Relaxed structures: Fm-3m BaF2(110) on Pn-3m Cu2O(110)

3 cells of BaF2(110) on 3 of Cu2O(110), with [1-1-2] along [1-11]; the film is strained by −2.6% and −2.6% in the plane and +2.5% along its normal. The learned potential PET-MAD placed the film on the substrate, for up to three pairs of terminations. DFT then relaxed up to 6 Å on each side of the interface, with the rest of the substrate held and the rest of the film rigid, and the same atoms of each slab alone.

The interface (27 Ba, 96 Cu, 54 F and 48 O atoms), relaxed in r2SCAN+rVV10:
225
Lattice="4.2398 5.996 0 -8.4796 5.996 0 0 0 56" pbc="T T F"
Cu -2.422 3.002 6.977
Cu 1.818 3.002 6.977
Cu -2.422 8.998 6.977
O -4.191 3.002 7.63
O 0.049 3.002 7.63
O -4.191 8.998 7.63
O -6.235 6.001 7.659
O -1.995 6.001 7.659
O 2.245 6.001 7.659
Cu -0.877 1.411 7.788
Cu -5.115 4.595 7.792
Cu -0.875 4.595 7.792
Cu -5.117 7.407 7.788
Cu -0.877 7.407 7.788
Cu -5.115 10.591 7.792
Cu -7.337 6.001 9.106
Cu -3.097 6.001 9.106
Cu 1.143 6.001 9.106
Cu -3.316 2.997 9.293
Cu 0.923 2.997 9.293
Cu -3.316 8.993 9.293
Cu -1 1.518 10.649
Cu -5.236 4.486 10.644
Cu -0.996 4.486 10.644
O -8.429 6.001 10.606
O -4.189 6.001 10.606
O 0.05 6.001 10.606
Cu -5.24 7.514 10.649
Cu -1 7.514 10.649
Cu -5.236 10.482 10.644
O -2.087 3.004 10.673
O -6.327 9 10.673
O -2.087 9 10.673
Cu -3.18 2.998 12.128
Cu 1.06 2.998 12.128
Cu -7.42 5.996 12.128
Cu -3.18 5.996 12.128
Cu 1.06 5.996 12.128
Cu -3.18 8.994 12.128
Cu -1.06 1.499 13.627
O -4.24 2.998 13.627
O 0 2.998 13.627
Cu -5.3 4.497 13.627
Cu -1.06 4.497 13.627
Cu 3.18 4.497 13.627
O -6.36 5.996 13.627
O -2.12 5.996 13.627
O 2.12 5.996 13.627
Cu -5.3 7.495 13.627
Cu -1.06 7.495 13.627
O -4.24 8.994 13.627
Cu -3.18 2.998 15.126
Cu 1.06 2.998 15.126
Cu -7.42 5.996 15.126
Cu -3.18 5.996 15.126
Cu 1.06 5.996 15.126
Cu -3.18 8.994 15.126
O 0 0 16.625
Cu -1.06 1.499 16.625
O -2.12 2.998 16.625
O 2.12 2.998 16.625
Cu -5.3 4.497 16.625
Cu -1.06 4.497 16.625
Cu 3.18 4.497 16.625
O -4.24 5.996 16.625
O 0 5.996 16.625
Cu -5.3 7.495 16.625
Cu -1.06 7.495 16.625
O -2.12 8.994 16.625
Cu -3.18 2.998 18.124
Cu 1.06 2.998 18.124
Cu -7.42 5.996 18.124
Cu -3.18 5.996 18.124
Cu 1.06 5.996 18.124
Cu -3.18 8.994 18.124
Cu -1.06 1.499 19.623
O -4.24 2.998 19.623
O 0 2.998 19.623
Cu -5.3 4.497 19.623
Cu -1.06 4.497 19.623
Cu 3.18 4.497 19.623
O -6.36 5.996 19.623
O -2.12 5.996 19.623
O 2.12 5.996 19.623
Cu -5.3 7.495 19.623
Cu -1.06 7.495 19.623
O -4.24 8.994 19.623
Cu -3.18 2.998 21.122
Cu 1.06 2.998 21.122
Cu -7.42 5.996 21.122
Cu -3.18 5.996 21.122
Cu 1.06 5.996 21.122
Cu -3.18 8.994 21.122
O 0 0 22.621
Cu -1.06 1.499 22.621
O -2.12 2.998 22.621
O 2.12 2.998 22.621
Cu -5.3 4.497 22.621
Cu -1.06 4.497 22.621
Cu 3.18 4.497 22.621
O -4.24 5.996 22.621
O 0 5.996 22.621
Cu -5.3 7.495 22.621
Cu -1.06 7.495 22.621
O -2.12 8.994 22.621
Cu -3.18 2.998 24.12
Cu 1.06 2.998 24.12
Cu -7.42 5.996 24.12
Cu -3.18 5.996 24.12
Cu 1.06 5.996 24.12
Cu -3.18 8.994 24.12
Cu -1.056 1.441 25.63
O -0.01 2.949 25.596
O -4.224 3.057 25.62
Cu -1.058 4.463 25.577
Cu -5.299 4.566 25.586
O 2.111 5.944 25.611
O -2.074 6.002 25.566
Cu -5.312 7.527 25.606
Cu -1.028 7.527 25.568
Cu -5.261 10.472 25.613
O -6.411 6.045 25.651
O -4.178 8.984 25.651
Cu -3.216 6.12 27.031
Cu -2.935 8.919 27.037
Cu -3.111 3.042 27.108
Cu 0.99 3.067 27.149
Cu 0.965 5.801 27.061
Cu -7.429 6.06 27.215
Cu -5.15 4.631 28.222
Cu -1.195 7.274 28.233
Cu -1.327 4.55 28.259
Cu -5.343 7.923 28.352
Cu -0.754 1.577 28.489
Cu 2.991 4.757 28.519
O -4.399 6.319 28.459
O -0.03 5.838 28.644
O -1.818 9.018 28.558
O -2.081 2.904 28.654
O 1.93 3.271 28.694
O -8.337 5.981 28.845
Cu 1.146 7.327 29.005
Cu -3.232 10.226 29.082
Cu -3.02 6.104 29.691
Ba 0.553 4.553 31.087
F -1.765 6.142 31.096
F -0.257 2.14 31.183
F -4.437 5.184 31.235
Ba -6.612 6.73 31.163
F 1.115 7.141 31.164
F -3.057 10.175 31.195
Ba -0.925 8.715 31.261
F -5.883 9.118 31.444
Ba -1.622 1.666 33.342
F -0.876 4.209 33.337
F -3.787 3.158 33.421
F 1.854 5.174 33.381
Ba -3.047 5.662 33.448
F -7.928 6.19 33.387
F -5.187 7.123 33.432
F -2.272 8.166 33.398
Ba -4.455 9.672 33.431
F -0.261 2.163 35.616
Ba 0.497 4.67 35.616
Ba -6.58 6.673 35.642
F 1.242 7.18 35.633
F -4.415 5.176 35.657
F -1.661 6.154 35.651
Ba -0.909 8.661 35.666
F -5.831 9.184 35.655
F -3.056 10.151 35.665
Ba -1.625 1.671 37.881
F -3.78 3.157 37.881
F -0.882 4.183 37.881
F 1.873 5.156 37.881
Ba -3.038 5.669 37.881
F -7.949 6.181 37.881
F -5.193 7.154 37.881
F -2.296 8.18 37.881
Ba -4.451 9.666 37.881
F -0.246 2.158 40.111
Ba 0.495 4.669 40.111
F -4.416 5.182 40.111
F -1.66 6.155 40.111
Ba -6.571 6.668 40.111
F 1.238 7.181 40.111
Ba -0.918 8.666 40.111
F -5.829 9.179 40.111
F -3.073 10.152 40.111
Ba -1.625 1.671 42.341
F -3.78 3.157 42.34
F -0.882 4.183 42.341
F 1.873 5.156 42.34
Ba -3.038 5.669 42.341
F -7.949 6.181 42.341
F -5.193 7.154 42.34
F -2.296 8.18 42.341
Ba -4.451 9.666 42.341
F -0.249 2.155 44.589
Ba 0.495 4.667 44.563
F -4.409 5.182 44.59
F -1.662 6.152 44.589
Ba -6.571 6.666 44.563
F 1.245 7.181 44.59
Ba -0.918 8.665 44.563
F -5.822 9.179 44.59
F -3.076 10.149 44.589
F -3.789 3.15 46.804
F -0.87 4.182 46.806
F 1.864 5.149 46.804
F -7.937 6.181 46.806
F -5.202 7.147 46.804
F -2.284 8.179 46.806
Ba -1.624 1.667 46.87
Ba -3.038 5.664 46.87
Ba -4.451 9.662 46.87
Ba 0.496 4.661 48.927
Ba -6.57 6.66 48.927
Ba -0.917 8.658 48.927
F -0.156 2.181 49.009
F -4.502 5.142 49.005
F -1.57 6.178 49.009
F 1.151 7.141 49.005
F -5.915 9.139 49.005
F -2.983 10.175 49.009

The strained slab of Fm-3m BaF2(110) alone (27 Ba and 54 F atoms), relaxed in r2SCAN+rVV10:
81
Lattice="4.2398 5.996 0 -8.4796 5.996 0 0 0 32" pbc="T T F"
F -0.166 2.183 7.11
F -4.492 5.151 7.114
F -1.579 6.18 7.112
F 1.161 7.149 7.113
F -5.905 9.148 7.115
F -2.993 10.178 7.112
Ba 0.497 4.666 7.177
Ba -6.569 6.665 7.177
Ba -0.917 8.664 7.177
Ba -1.623 1.67 9.245
Ba -3.036 5.667 9.246
Ba -4.45 9.665 9.247
F -3.791 3.151 9.306
F -0.867 4.185 9.305
F 1.862 5.151 9.306
F -7.934 6.184 9.306
F -5.204 7.149 9.306
F -2.281 8.183 9.306
F -0.249 2.158 11.526
F -4.409 5.184 11.526
F -1.662 6.155 11.526
F 1.244 7.182 11.526
F -5.822 9.181 11.526
F -3.075 10.152 11.527
Ba 0.497 4.67 11.55
Ba -6.569 6.669 11.55
Ba -0.916 8.667 11.55
Ba -1.623 1.674 13.771
F -3.778 3.16 13.771
F -0.881 4.186 13.772
F 1.875 5.159 13.771
Ba -3.037 5.671 13.771
F -7.947 6.184 13.772
F -5.192 7.157 13.771
F -2.294 8.183 13.772
Ba -4.45 9.669 13.771
F -0.245 2.161 16.001
Ba 0.497 4.672 16.001
F -4.414 5.185 16.002
F -1.658 6.158 16.001
Ba -6.57 6.671 16.001
F 1.239 7.184 16.002
Ba -0.917 8.669 16.001
F -5.827 9.182 16.002
F -3.072 10.155 16.001
Ba -1.623 1.674 18.231
F -3.778 3.16 18.231
F -0.881 4.186 18.232
F 1.875 5.159 18.231
Ba -3.037 5.671 18.231
F -7.947 6.184 18.232
F -5.192 7.157 18.231
F -2.294 8.183 18.232
Ba -4.45 9.669 18.231
F -0.248 2.158 20.48
Ba 0.497 4.67 20.454
F -4.407 5.185 20.481
F -1.661 6.155 20.48
Ba -6.57 6.669 20.454
F 1.246 7.183 20.481
Ba -0.917 8.668 20.454
F -5.82 9.182 20.481
F -3.074 10.152 20.48
F -3.788 3.153 22.695
F -0.869 4.185 22.697
F 1.865 5.152 22.695
F -7.935 6.184 22.697
F -5.201 7.15 22.695
F -2.282 8.182 22.697
Ba -1.623 1.67 22.76
Ba -3.036 5.667 22.76
Ba -4.45 9.665 22.76
Ba 0.497 4.664 24.818
Ba -6.569 6.663 24.818
Ba -0.916 8.661 24.818
F -0.155 2.184 24.9
F -4.5 5.145 24.895
F -1.568 6.181 24.9
F 1.153 7.144 24.895
F -5.914 9.142 24.895
F -2.982 10.178 24.9
